BeHgGeS4 (I-4)

This crystal was built from BeHgGeSe4 (I-4; itself a constructed crystal) by replacing Se by S.

We optimised the atoms and lattice with plane-wave HSE06 in our DFT code, keeping the symmetry. We then ran mBJ (VASP) on the result. For comparison we relaxed it with r2SCAN (our DFT code) and the machine-learned potential SevenNet-0.

Computing times, on virtual CPUs of a shared AMD EPYC server
Method | k-points | One run
HSE06 (our DFT code) | 4×4×4 | 68 s on 1 CPU
r2SCAN (our DFT code) | 6×6×6 | 49 s on 1 CPU
mBJ (VASP) | 6×6×6 | not given
v2-sregTM (VASP) | 6×6×6 | not given
HISS (our DFT code) | 3×3×3 | 40 s on 1 CPU
SevenNet-0 | n/a | under 1 s on 1 CPU
One run is the wall time to compute the 7-atom cell from scratch, at fixed geometry with those k-points, plus any analysis of its bands, orbitals and charges, which differs between methods. Semilocal runs correct the energies, forces and stresses of HSE06 (our DFT code) and HISS (our DFT code) for a coarse k-mesh, and a single run's time leaves them out.

Spin-orbit coupling is left out of the properties listed below, though the crystal holds Hg. The formation energy's elemental references include the S8 molecule.

Band gap (eV): HSE06 gives 2.64, r2SCAN gives 2.00, mBJ gives 2.52
Formation energy (eV/atom): HSE06 gives −0.557, r2SCAN gives −0.585, SevenNet-0 gives −0.465
Volume per atom (Å³): HSE06 gives 21.07, r2SCAN gives 21.04, SevenNet-0 gives 21.62
Bulk modulus (GPa): SevenNet-0 gives 41
Harmonic-mean electron mass (m_e): r2SCAN gives 0.213, mBJ gives 0.263
Harmonic-mean hole mass (m_e): mBJ gives 1.42
Shear modulus (GPa): SevenNet-0 gives 20
Debye temperature from elasticity (K): SevenNet-0 gives 249
Highest TO phonon at Γ (cm⁻¹): HSE06 gives 545, r2SCAN gives 533, SevenNet-0 gives 504

In HSE06 the gap is direct. PBEsol in our DFT code disagrees on the harmonic-mean hole mass, giving 0.38 m_e.

At 0 K, HSE06 finds no imaginary vibration at the zone centre.

Tetragonal, I-4 (No. 82), with a = 5.495 Å, c = 9.768 Å
Be 2d (1/2, 0, 1/4)
Ge 2b (0, 0, 1/2)
S 8g (0.292, 0.259, 0.141)
Hg 2a (0, 0, 0)

Be has 4 S at 2.11 Å; Hg has 4 S at 2.55 Å; Ge has 4 S at 2.23 Å.